Relaxed structures from a DFT study of these cases:
- TiCl4 adsorbed on a full inhibitor layer of butanethiol (bound by BuSH + OH* → C4H9S* + H2O; 2.7 per nm²) on amorphous TiO2 with 4.1 OH per nm²
- the reaction O-H* + TiCl4 → O-TiCl3* + HCl at a full inhibitor layer of butanethiol (bound by BuSH + OH* → C4H9S* + H2O; 2.7 per nm²) on amorphous TiO2 with 4.1 OH per nm²
- the reaction [C4H9S]* + TiCl4 → Cl* + [C4H9S]TiCl3 at a full inhibitor layer of butanethiol (bound by BuSH + OH* → C4H9S* + H2O; 2.7 per nm²) on amorphous TiO2 with 4.1 OH per nm²
- TiCl4 adsorbed on a full inhibitor layer of butanethiol (bound by BuSH + OH* → C4H9S* + H2O; 2.7 per nm²), less one molecule per cell, on amorphous TiO2 with 4.1 OH per nm²
- the reaction O-H* + TiCl4 → O-TiCl3* + HCl at a full inhibitor layer of butanethiol (bound by BuSH + OH* → C4H9S* + H2O; 2.7 per nm²), less one molecule per cell, on amorphous TiO2 with 4.1 OH per nm²
- the reaction [C4H9S]* + TiCl4 → Cl* + [C4H9S]TiCl3 at a full inhibitor layer of butanethiol (bound by BuSH + OH* → C4H9S* + H2O; 2.7 per nm²), less one molecule per cell, on amorphous TiO2 with 4.1 OH per nm²

They can include metastable forms and reference structures, such as a clean host or a free molecule. Learned potentials proposed many of the starting structures, and made any amorphous part.

A slab (C16H38O71S4Ti36), relaxed in r2SCAN+rVV10 with the first 47 atoms held:
165
Lattice="13 0 0 -6.5 11.2583 0 0 0 30" pbc="T T F"
O 7.145 3.862 6
O -3.152 5.491 6.403
O 4.19 3.112 6.476
O 3.922 0.177 6.751
Ti 8.773 4.061 6.781
O -2.293 8.465 6.923
O 9.6 2.466 7.042
Ti 5.65 3.967 7.07
Ti -2.344 6.75 7.475
Ti 3.905 1.723 7.724
O 5.365 5.664 7.66
Ti -2.189 10.043 7.885
O -0.652 6.258 7.987
Ti 9.406 1.253 8.396
O 8.118 4.448 8.43
O 4.618 8.38 8.356
O 4.009 11.092 8.418
O 5.609 2.754 8.466
O 7.615 0.843 8.588
O 2.293 1.978 8.579
O -0.467 9.516 8.633
O -3.709 9.711 8.83
Ti 5.281 6.845 9.042
O 4.681 0.531 9.054
O -3.212 6.684 9.059
O 7.301 7.459 9.077
O 1.489 4.777 9.332
O 6.505 10.214 9.357
Ti 4.756 9.804 9.48
Ti 6.247 1.338 9.596
Ti 8.244 5.801 9.605
Ti 0.101 5.889 9.558
Ti -5.105 9.102 9.731
O 9.809 2.031 9.945
O 3.756 6.204 9.909
Ti 1.299 1.832 10.098
Ti 0.307 9.35 10.187
O 2.165 9.78 10.227
O -0.526 1.768 10.281
O 6.402 5.481 10.282
O 0.693 7.411 10.531
Ti 2.87 4.807 10.566
O -1.097 5.112 10.661
O 4.293 3.589 10.766
O 5.373 8.192 10.752
O -0.17 11.157 10.923
O 1.778 0.325 10.963
O 6.791 2.583 11.089
Ti 10.988 1.41 11.196
O 8.911 5.052 11.162
O 4.388 10.717 11.25
O 1.804 3.087 11.334
O -1.346 8.97 11.325
Ti 5.796 4.264 11.446
O -4.413 8.725 11.428
Ti -2.441 4.933 11.837
Ti 2.684 10.122 11.945
O 1.939 5.523 12.097
O 8.821 0.711 12.198
O 10.7 3.04 12.157
O 4.641 5.618 12.307
Ti 1.535 7.312 12.29
O 3.14 8.161 12.323
Ti -2.859 8.563 12.297
Ti 5.086 7.535 12.381
O 0.958 9.352 12.449
O -2.39 6.763 12.511
Ti 2.177 0.076 12.731
Ti 7.491 1.837 12.673
Ti -0.725 10.403 12.672
O -2.688 10.547 12.748
O 6.807 6.951 12.973
O 11.897 1.161 13.083
Ti 1.862 3.392 13.21
O 6.208 3.941 13.353
O 6.279 0.754 13.46
O 5.542 8.998 13.469
O 2.231 1.648 13.554
O -5.526 10.333 13.658
O -2.151 4.746 13.779
Ti -1.471 2.963 13.892
O 0.603 6.963 13.92
O 0.253 3.605 13.96
H 0.346 6.036 14.049
O -3.716 8.184 14.04
Ti 7.349 8.308 14.008
Ti 5.513 10.833 14
O 8.312 2.718 14.084
Ti 4.689 5.046 14.128
O -1.022 9.297 14.145
O 3.6 10.488 14.133
O 3.181 4.083 14.248
Ti -2.836 6.442 14.397
O 4.239 6.807 14.482
H 7.216 0.363 14.885
Ti 7.413 4.317 14.983
O 8.61 5.631 14.954
H 4.38 1.763 15.409
O 10.657 2.441 15.378
Ti -0.275 8.271 15.4
H -3.874 11.124 15.428
O 7.985 0.379 15.492
O -1.538 6.851 15.513
O 5.895 5.149 15.575
O 6.788 7.914 15.663
O 1.448 8.917 15.659
Ti 2.845 10.028 15.747
Ti 8.941 2.004 15.835
S 12.65 0.405 16.044
Ti 5.047 7.363 16.049
H 2.052 2.178 16.223
H 0.209 4.223 16.417
O 4.145 8.881 16.364
C 2.436 0.071 16.484
C 4.177 1.889 16.478
O 7.955 3.331 16.476
H 1.723 6.29 16.678
H -5.541 9.749 16.721
C 2.728 1.531 16.791
H 4.402 2.923 16.751
H -3.217 8.359 16.863
C -5.443 10.822 16.881
H 4.866 1.235 17.023
H -3.337 10.715 17.025
C 0.201 4.106 17.504
S -0.991 9.068 17.477
S 9.724 0.424 17.637
H 8.485 6.387 17.591
H 0.122 3.037 17.714
H 2.338 4.171 17.79
C 1.615 6.189 17.768
H -2.038 6.329 17.847
C -2.659 8.379 17.802
H 0.909 10.969 17.833
H 2.52 1.722 17.851
H -0.704 4.585 17.886
S 4.406 6.149 17.916
H -5.633 11.02 17.939
C 1.45 4.717 18.122
H 0.71 6.74 18.056
H 2.813 7.937 18.242
H 7.346 2.122 18.42
C 2.8 6.866 18.445
C 8.137 0.127 18.532
C -2.645 7.006 18.453
H -3.154 9.099 18.46
C 8.943 6.44 18.586
H 9.533 4.355 18.657
C 7.574 1.377 19.187
H 1.415 4.616 19.214
C 8.926 5.061 19.231
H 8.321 7.13 19.168
H 5.606 0.525 19.333
H 7.912 4.66 19.277
H 1.865 10.617 19.274
H -2.166 7.071 19.436
H 2.748 6.724 19.527
H 5.367 3.004 19.645
H 8.326 1.831 19.842
C 6.301 1.077 19.975
H 9.327 5.095 20.248
C 5.64 2.353 20.479
H 6.536 0.413 20.814
H 4.734 2.137 21.048
H 6.315 2.917 21.127

A slab (C16Cl4H38O71S4Ti37), relaxed in r2SCAN+rVV10 with the first 47 atoms held:
170
Lattice="13 0 0 -6.5 11.2583 0 0 0 30" pbc="T T F"
O 7.145 3.862 6
O -3.152 5.491 6.403
O 4.19 3.112 6.476
O 3.922 0.177 6.751
Ti 8.773 4.061 6.781
O -2.293 8.465 6.923
O 9.6 2.466 7.042
Ti 5.65 3.967 7.07
Ti -2.344 6.75 7.475
Ti 3.905 1.723 7.724
O 5.365 5.664 7.66
Ti -2.189 10.043 7.885
O -0.652 6.258 7.987
Ti 9.406 1.253 8.396
O 8.118 4.448 8.43
O 4.618 8.38 8.356
O 4.009 11.092 8.418
O 5.609 2.754 8.466
O 7.615 0.843 8.588
O 2.293 1.978 8.579
O -0.467 9.516 8.633
O -3.709 9.711 8.83
Ti 5.281 6.845 9.042
O 4.681 0.531 9.054
O -3.212 6.684 9.059
O 7.301 7.459 9.077
O 1.489 4.777 9.332
O 6.505 10.214 9.357
Ti 4.756 9.804 9.48
Ti 6.247 1.338 9.596
Ti 8.244 5.801 9.605
Ti 0.101 5.889 9.558
Ti -5.105 9.102 9.731
O 9.809 2.031 9.945
O 3.756 6.204 9.909
Ti 1.299 1.832 10.098
Ti 0.307 9.35 10.187
O 2.165 9.78 10.227
O -0.526 1.768 10.281
O 6.402 5.481 10.282
O 0.693 7.411 10.531
Ti 2.87 4.807 10.566
O -1.097 5.112 10.661
O 4.293 3.589 10.766
O 5.373 8.192 10.752
O -0.17 11.157 10.923
O 1.778 0.325 10.963
O 6.787 2.583 11.099
Ti 10.99 1.415 11.198
O 8.91 5.05 11.159
O 4.386 10.722 11.249
O 1.802 3.091 11.329
O -1.341 8.962 11.34
O -4.425 8.72 11.43
Ti 5.795 4.268 11.455
Ti -2.443 4.932 11.838
Ti 2.685 10.12 11.941
O 1.944 5.514 12.102
O 8.823 0.701 12.215
O 10.688 3.042 12.165
O 4.639 5.617 12.323
Ti 1.54 7.315 12.274
O 3.146 8.158 12.339
Ti -2.87 8.559 12.293
Ti 5.096 7.532 12.376
O 0.96 9.341 12.443
O -2.406 6.761 12.512
Ti 2.198 0.102 12.73
Ti 7.494 1.838 12.685
Ti -0.725 10.399 12.683
O -2.684 10.539 12.752
O 6.809 6.945 12.97
O 11.918 1.182 13.074
Ti 1.879 3.429 13.203
O 6.223 3.953 13.366
O 5.574 9.027 13.394
O 6.285 0.755 13.464
O 2.28 1.682 13.535
O -5.502 10.37 13.666
O -2.137 4.754 13.782
Ti -1.458 2.964 13.892
O 0.555 6.935 13.864
O 0.27 3.612 13.956
H 0.246 6.019 13.95
O -3.718 8.187 14.039
Ti 7.34 8.32 13.991
Ti 5.539 10.839 13.978
O 8.306 2.701 14.113
Ti 4.718 5.051 14.151
O -0.996 9.349 14.19
O 3.651 10.486 14.168
O 3.19 4.115 14.268
Ti -2.853 6.443 14.403
O 4.32 6.824 14.538
H 7.261 0.32 14.891
Ti 7.42 4.291 15.026
O 8.603 5.619 14.978
O 10.676 2.439 15.379
Ti -0.221 8.246 15.365
O 8.021 0.341 15.506
O -1.546 6.877 15.498
O 1.526 8.883 15.532
O 5.884 5.087 15.63
O 6.733 7.942 15.617
H 4.542 2.071 15.667
H 2.107 1.5 15.832
H 1.849 6.106 15.803
Ti 2.882 10.008 15.761
Ti 8.971 1.982 15.857
H -4.851 10.206 15.96
H -2.606 10.959 16.02
S 12.626 0.267 16.083
Ti 5.058 7.319 16.163
O 4.145 8.812 16.447
O 7.992 3.307 16.512
H -0.013 4.744 16.548
H 1.456 3.79 16.636
C 2.236 0.886 16.725
C 4.658 1.61 16.653
C -5.225 10.961 16.651
C 3.693 0.441 16.805
H 5.694 1.276 16.755
C 1.714 5.916 16.87
C 0.931 4.631 17.099
H -2.987 8.332 17.088
H 1.21 6.77 17.332
H 4.48 2.385 17.404
S 3.422 5.854 17.522
S -0.694 8.957 17.511
S 9.767 0.421 17.64
H 1.989 1.518 17.583
H -5.382 10.48 17.619
H -2.623 11.186 17.754
H -1.757 6.24 17.873
H 8.757 6.383 17.88
H 0.926 11.088 17.871
C -2.339 8.306 17.968
H -1.269 3.337 18.133
H 0.076 2.228 18.296
Cl 6.038 6.845 18.379
C 8.199 0.156 18.57
H 7.609 2.225 18.625
C 0.612 4.324 18.556
C -2.281 6.907 18.563
C -0.349 3.151 18.693
H 9.736 4.253 18.727
H -2.746 9.011 18.697
C 9.314 6.377 18.824
H 0.175 5.213 19.02
H 1.54 4.123 19.104
H 1.906 10.584 19.25
H 5.701 0.735 19.344
C 7.744 1.394 19.324
C 9.29 4.975 19.414
H -1.699 6.929 19.491
H 8.784 7.067 19.489
Ti 3.899 7.155 19.533
H 8.266 4.652 19.611
H -0.622 2.974 19.735
Cl 1.73 7.485 19.818
H 5.7 3.183 19.901
H 8.518 1.707 20.033
Cl 4.524 9.235 19.976
C 6.427 1.147 20.055
H 9.847 4.93 20.353
C 5.876 2.426 20.67
H 6.569 0.381 20.825
H 4.93 2.25 21.186
Cl 4.395 5.836 21.2
H 6.576 2.85 21.393

A slab (C12ClH29O71S3Ti36), relaxed in r2SCAN+rVV10 with the first 47 atoms held:
152
Lattice="13 0 0 -6.5 11.2583 0 0 0 30" pbc="T T F"
O 7.145 3.862 6
O -3.152 5.491 6.403
O 4.19 3.112 6.476
O 3.922 0.177 6.751
Ti 8.773 4.061 6.781
O -2.293 8.465 6.923
O 9.6 2.466 7.042
Ti 5.65 3.967 7.07
Ti -2.344 6.75 7.475
Ti 3.905 1.723 7.724
O 5.365 5.664 7.66
Ti -2.189 10.043 7.885
O -0.652 6.258 7.987
Ti 9.406 1.253 8.396
O 8.118 4.448 8.43
O 4.618 8.38 8.356
O 4.009 11.092 8.418
O 5.609 2.754 8.466
O 7.615 0.843 8.588
O 2.293 1.978 8.579
O -0.467 9.516 8.633
O -3.709 9.711 8.83
Ti 5.281 6.845 9.042
O 4.681 0.531 9.054
O -3.212 6.684 9.059
O 7.301 7.459 9.077
O 1.489 4.777 9.332
O 6.505 10.214 9.357
Ti 4.756 9.804 9.48
Ti 6.247 1.338 9.596
Ti 8.244 5.801 9.605
Ti 0.101 5.889 9.558
Ti -5.105 9.102 9.731
O 9.809 2.031 9.945
O 3.756 6.204 9.909
Ti 1.299 1.832 10.098
Ti 0.307 9.35 10.187
O 2.165 9.78 10.227
O -0.526 1.768 10.281
O 6.402 5.481 10.282
O 0.693 7.411 10.531
Ti 2.87 4.807 10.566
O -1.097 5.112 10.661
O 4.293 3.589 10.766
O 5.373 8.192 10.752
O -0.17 11.157 10.923
O 1.778 0.325 10.963
O 6.789 2.587 11.082
Ti 10.989 1.411 11.196
O 8.909 5.045 11.157
O 1.802 3.088 11.334
O -1.339 8.961 11.346
O 4.387 10.716 11.251
Ti 5.798 4.265 11.449
O -4.43 8.721 11.431
Ti -2.443 4.924 11.835
Ti 2.681 10.13 11.945
O 1.949 5.518 12.102
O 8.812 0.707 12.197
O 10.695 3.037 12.161
O 4.653 5.629 12.329
Ti 1.54 7.312 12.286
O 3.148 8.155 12.347
Ti -2.872 8.552 12.286
Ti 5.088 7.539 12.376
O -2.408 6.755 12.505
O 0.961 9.345 12.45
Ti 2.193 0.084 12.726
Ti 7.48 1.843 12.673
Ti -0.723 10.396 12.688
O -2.686 10.523 12.761
O 6.816 6.956 12.981
O 11.915 1.173 13.065
Ti 1.878 3.405 13.21
O 6.237 3.938 13.343
O 5.554 9.005 13.446
O 6.265 0.768 13.451
O 2.264 1.657 13.544
O -5.522 10.355 13.647
O -2.142 4.742 13.776
Ti -1.453 2.954 13.892
O 0.582 6.947 13.893
O 0.274 3.603 13.973
H 0.307 6.023 14.009
O -3.715 8.188 14.034
Ti 7.353 8.325 13.99
Ti 5.514 10.839 13.986
O 8.313 2.691 14.098
Ti 4.722 5.037 14.148
O 3.623 10.506 14.138
O 3.21 4.078 14.248
O -0.972 9.372 14.219
Ti -2.849 6.431 14.395
O 4.299 6.787 14.586
H 7.225 0.325 14.879
Ti 7.43 4.276 15.01
O 8.603 5.614 14.971
O 10.668 2.42 15.365
Ti -0.232 8.249 15.398
O 7.994 0.334 15.484
O -1.547 6.865 15.484
O 5.893 5.049 15.613
O 1.517 8.842 15.621
H 4.539 2.213 15.723
O 6.801 7.959 15.665
Ti 2.865 9.997 15.748
Ti 8.962 1.961 15.835
H 2.111 1.647 15.882
H -4.785 10.362 15.87
S 12.646 0.334 16.061
Ti 5.124 7.385 16.127
H -2.578 11.105 16.103
O 4.199 8.893 16.354
O 7.994 3.285 16.497
C -5.19 11.055 16.605
C 4.646 1.772 16.718
C 2.227 1.008 16.758
H 5.684 1.452 16.839
H -3.067 8.487 16.837
C 3.693 0.594 16.874
H 4.451 2.559 17.452
H 8.371 6.663 17.545
S -0.795 8.914 17.544
H -5.327 10.51 17.541
S 9.732 0.391 17.635
H 1.923 1.602 17.625
H 3.869 0.097 17.832
C -2.546 8.437 17.797
H 0.871 11.112 17.819
H -2.178 6.321 17.853
Cl 4.877 6.437 18.14
C -2.715 7.07 18.441
H -2.972 9.212 18.438
C 8.142 0.143 18.535
C 8.812 6.679 18.548
H 7.57 2.216 18.638
H 9.148 4.541 18.663
H 8.265 7.447 19.106
H 7.563 5.048 19.245
C 8.619 5.323 19.213
H 1.813 10.551 19.198
C 7.709 1.371 19.319
H 5.658 0.737 19.358
H -2.254 7.08 19.434
H 8.494 1.664 20.023
H 5.684 3.157 20.012
C 6.403 1.114 20.066
H 9.001 5.33 20.237
C 5.878 2.371 20.746
H 6.552 0.318 20.804
H 4.949 2.177 21.283
H 6.604 2.763 21.463

A molecule (C4Cl3H9STi), relaxed in r2SCAN+rVV10:
18
C4Cl3H9STi
C -2.102 -1.867 0.083
C -1.048 -0.777 0.214
C -0.408 -0.433 -1.124
C 0.653 0.655 -1.044
S 2.157 0.065 -0.151
H -2.901 -1.565 -0.597
H -1.665 -2.788 -0.309
H -2.555 -2.098 1.047
H -0.271 -1.091 0.916
H -1.495 0.128 0.639
H 0.027 -1.331 -1.573
H -1.179 -0.078 -1.818
H 0.25 1.542 -0.547
H 1.003 0.96 -2.03
Ti 2.339 1.789 1.259
Cl 4.152 1.389 2.396
Cl 0.564 1.862 2.551
Cl 2.479 3.639 0.086

A slab (C12H30O72S3Ti36), relaxed in r2SCAN+rVV10 with the first 47 atoms held:
153
Lattice="13 0 0 -6.5 11.2583 0 0 0 27.5" pbc="T T F"
O 7.145 3.862 6
O -3.152 5.491 6.403
O 4.19 3.112 6.476
O 3.922 0.177 6.751
Ti 8.773 4.061 6.781
O -2.293 8.465 6.923
O 9.6 2.466 7.042
Ti 5.65 3.967 7.069
Ti -2.344 6.75 7.476
Ti 3.905 1.723 7.724
O 5.365 5.664 7.66
Ti -2.189 10.043 7.885
O -0.652 6.258 7.987
Ti 9.406 1.253 8.396
O 8.118 4.448 8.43
O 4.618 8.38 8.356
O 4.009 11.092 8.418
O 5.609 2.754 8.466
O 7.615 0.843 8.588
O 2.293 1.978 8.579
O -0.467 9.516 8.633
O -3.709 9.711 8.83
Ti 5.281 6.845 9.042
O 4.681 0.531 9.054
O -3.212 6.684 9.059
O 7.301 7.459 9.077
O 1.489 4.777 9.332
O 6.505 10.214 9.357
Ti 4.756 9.804 9.48
Ti 6.247 1.338 9.596
Ti 8.244 5.801 9.605
Ti 0.101 5.889 9.558
Ti -5.105 9.102 9.731
O 9.809 2.031 9.945
O 3.756 6.204 9.909
Ti 1.299 1.832 10.098
Ti 0.307 9.35 10.187
O 2.165 9.78 10.227
O -0.526 1.768 10.281
O 6.402 5.481 10.282
O 0.693 7.411 10.531
Ti 2.87 4.807 10.566
O -1.097 5.112 10.661
O 4.293 3.589 10.766
O 5.373 8.192 10.752
O -0.17 11.157 10.923
O 1.778 0.325 10.963
O 6.788 2.584 11.071
Ti 10.989 1.413 11.192
O 8.911 5.043 11.157
O 1.803 3.089 11.331
O -1.353 8.966 11.33
O 4.382 10.722 11.25
Ti 5.801 4.265 11.449
O -4.424 8.719 11.43
Ti -2.442 4.929 11.836
Ti 2.674 10.138 11.947
O 1.957 5.521 12.102
O 8.781 0.71 12.185
O 10.702 3.035 12.163
O 4.674 5.623 12.337
Ti 1.535 7.312 12.29
O 3.143 8.158 12.347
Ti -2.871 8.556 12.295
Ti 5.082 7.539 12.382
O 0.953 9.347 12.445
O -2.413 6.757 12.512
Ti 2.178 0.088 12.729
Ti 7.448 1.842 12.671
Ti -0.737 10.397 12.668
O -2.701 10.537 12.743
O 6.813 6.971 12.98
O 11.93 1.156 13.075
Ti 1.891 3.412 13.206
O 6.274 3.915 13.334
O 6.218 0.778 13.437
O 2.257 1.662 13.542
O 5.528 9.006 13.49
O -5.534 10.342 13.654
O -2.133 4.751 13.776
Ti -1.446 2.973 13.887
O 0.569 6.944 13.891
O 0.282 3.619 13.951
H 0.302 6.018 14.008
O -3.726 8.18 14.046
Ti 7.348 8.32 14.013
Ti 5.525 10.844 14
O 8.336 2.648 14.104
O 3.59 10.531 14.099
O 3.222 4.09 14.245
Ti 4.744 5.034 14.166
O -1.023 9.326 14.16
Ti -2.853 6.431 14.407
O 4.294 6.787 14.559
H 7.064 0.339 14.966
Ti 7.462 4.234 15.029
O 8.615 5.594 14.983
H 4.483 1.82 15.384
O 10.697 2.43 15.356
Ti -0.272 8.267 15.39
H -3.771 11.182 15.365
O 7.869 0.334 15.515
O -1.557 6.863 15.514
O 5.924 4.982 15.614
O 1.469 8.874 15.576
O 6.788 7.937 15.68
Ti 2.791 10.077 15.689
Ti 8.973 1.896 15.784
S -0.246 0.436 16.049
Ti 5.038 7.502 16.089
H 2.148 2.215 16.196
C 2.55 0.109 16.428
H 0.535 4.293 16.351
O 4.138 9.025 16.381
C 4.276 1.937 16.453
O 8.054 3.221 16.506
H 4.492 2.97 16.734
H -5.411 9.771 16.659
C 2.828 1.567 16.756
H 1.921 6.422 16.751
C -5.316 10.841 16.837
O 9.756 0.381 16.877
H -3.131 8.473 16.872
H -3.209 10.754 16.948
H 10.721 0.415 17.033
H 4.966 1.287 16.999
C 0.413 4.222 17.435
S -0.875 9.074 17.486
H 8.45 6.61 17.59
H 0.269 3.167 17.676
H -0.503 4.755 17.7
H 2.617 1.74 17.818
C 1.797 6.291 17.836
C -2.576 8.469 17.813
H 2.527 4.269 17.871
H -2.085 6.382 17.865
H -5.483 11.014 17.904
S 4.594 6.302 18
H 0.885 6.834 18.117
C 1.619 4.812 18.152
H 2.956 8.035 18.408
C -2.649 7.099 18.466
H -3.032 9.217 18.465
C 8.902 6.631 18.588
C 2.964 6.955 18.552
H 9.347 4.513 18.664
H 1.506 4.692 19.235
C 8.784 5.257 19.232
H 8.325 7.363 19.165
H 7.746 4.925 19.267
H -2.174 7.135 19.452
H 2.916 6.754 19.625
H 9.175 5.266 20.253

A slab (C12H30O72S3Ti36), relaxed in r2SCAN+rVV10 with the first 47 atoms held:
153
Lattice="13 0 0 -6.5 11.2583 0 0 0 27.5" pbc="T T F"
O 7.145 3.862 6
O -3.152 5.491 6.403
O 4.19 3.112 6.476
O 3.922 0.177 6.751
Ti 8.773 4.061 6.781
O -2.293 8.465 6.923
O 9.6 2.466 7.042
Ti 5.65 3.967 7.069
Ti -2.344 6.75 7.476
Ti 3.905 1.723 7.724
O 5.365 5.664 7.66
Ti -2.189 10.043 7.885
O -0.652 6.258 7.987
Ti 9.406 1.253 8.396
O 8.118 4.448 8.43
O 4.618 8.38 8.356
O 4.009 11.092 8.418
O 5.609 2.754 8.466
O 7.615 0.843 8.588
O 2.293 1.978 8.579
O -0.467 9.516 8.633
O -3.709 9.711 8.83
Ti 5.281 6.845 9.042
O 4.681 0.531 9.054
O -3.212 6.684 9.059
O 7.301 7.459 9.077
O 1.489 4.777 9.332
O 6.505 10.214 9.357
Ti 4.756 9.804 9.48
Ti 6.247 1.338 9.596
Ti 8.244 5.801 9.605
Ti 0.101 5.889 9.558
Ti -5.105 9.102 9.731
O 9.809 2.031 9.945
O 3.756 6.204 9.909
Ti 1.299 1.832 10.098
Ti 0.307 9.35 10.187
O 2.165 9.78 10.227
O -0.526 1.768 10.281
O 6.402 5.481 10.282
O 0.693 7.411 10.531
Ti 2.87 4.807 10.566
O -1.097 5.112 10.661
O 4.293 3.589 10.766
O 5.373 8.192 10.752
O -0.17 11.157 10.923
O 1.778 0.325 10.963
O 6.793 2.573 11.067
Ti 10.976 1.424 11.201
O 8.914 5.054 11.152
O 1.808 3.082 11.344
O -1.371 8.966 11.262
O 4.416 10.711 11.255
Ti 5.795 4.241 11.443
O -4.378 8.845 11.466
Ti -2.443 4.962 11.84
Ti 2.698 10.161 11.951
O 8.883 0.742 12.136
O 10.755 3.078 12.13
O 1.932 5.526 12.089
Ti 1.556 7.31 12.246
O 4.634 5.593 12.306
O 3.141 8.135 12.278
Ti -2.788 8.611 12.324
Ti 5.084 7.489 12.355
O -2.455 6.784 12.529
O 0.947 9.361 12.454
Ti -0.669 10.514 12.649
Ti 2.163 0.023 12.723
Ti 7.559 1.89 12.667
O -2.636 10.634 12.765
O 6.817 6.931 12.957
O 11.839 1.159 13.125
Ti 1.836 3.339 13.226
O 6.086 3.841 13.351
O 5.523 8.97 13.426
O 6.408 0.711 13.526
O 2.184 1.59 13.553
O 8.407 3.01 13.728
O -5.571 10.353 13.731
O -2.114 4.801 13.784
Ti -1.533 2.997 13.905
O 0.591 6.882 13.9
Ti 5.456 10.792 13.93
O 0.226 3.564 13.981
H 0.329 5.951 13.991
Ti 7.322 8.298 13.999
O -1.166 9.109 13.957
O 3.52 10.402 13.975
Ti 4.675 4.981 14.126
O -3.767 8.174 14.092
O 3.146 4.028 14.271
Ti -2.899 6.45 14.434
O 4.205 6.78 14.453
Ti 7.451 4.206 14.932
O 8.656 5.568 15.064
Ti -0.281 8.191 15.135
O 10.614 2.544 15.414
O 5.909 5.14 15.511
O 1.319 9.049 15.48
O -1.572 6.915 15.573
O 6.719 7.899 15.642
Ti 2.873 9.963 15.642
Ti 5.001 7.28 16.014
S 12.201 0.237 16.125
H 1.863 1.57 16.192
H 2.773 0.086 16.252
O 7.805 3.1 16.325
H -0.265 4.736 16.336
O 8.918 0.277 16.44
O 4.034 8.772 16.414
Ti 9.283 2.061 16.571
H -3.179 8.827 16.61
H -5.577 9.85 16.569
H 1.601 6.584 16.711
C 2.368 0.888 16.883
H 4.196 2.065 16.881
H -1.051 10.536 16.888
H -0.12 3.227 17.224
H 2.116 4.264 17.151
C 6.882 10.577 17.171
C -0.034 4.314 17.317
H 8.302 7.079 17.362
S -0.95 9.285 17.384
C 3.503 1.612 17.593
C -2.722 8.895 17.599
C 1.342 0.294 17.843
C 1.354 4.731 17.781
S 4.348 5.979 17.832
C 1.556 6.243 17.756
H -2.264 6.816 17.894
H 6.279 10.024 17.893
H -0.81 4.659 18.006
H -3.161 9.73 18.142
H 4.074 0.93 18.233
H 3.128 2.413 18.232
O 9.89 2.419 18.234
H 0.69 6.734 18.222
H 0.786 1.097 18.339
C 8.671 7.138 18.391
C -2.871 7.592 18.369
H 2.892 7.812 18.433
H 10.779 2.193 18.523
C 2.806 6.727 18.484
H 9.075 5.014 18.56
H -4.649 11.005 18.647
H 1.532 4.366 18.801
H 8.059 7.897 18.893
H 7.45 5.478 19.058
C 8.496 5.788 19.07
H -2.494 7.719 19.39
H 2.756 6.435 19.537
H 8.828 5.819 20.111
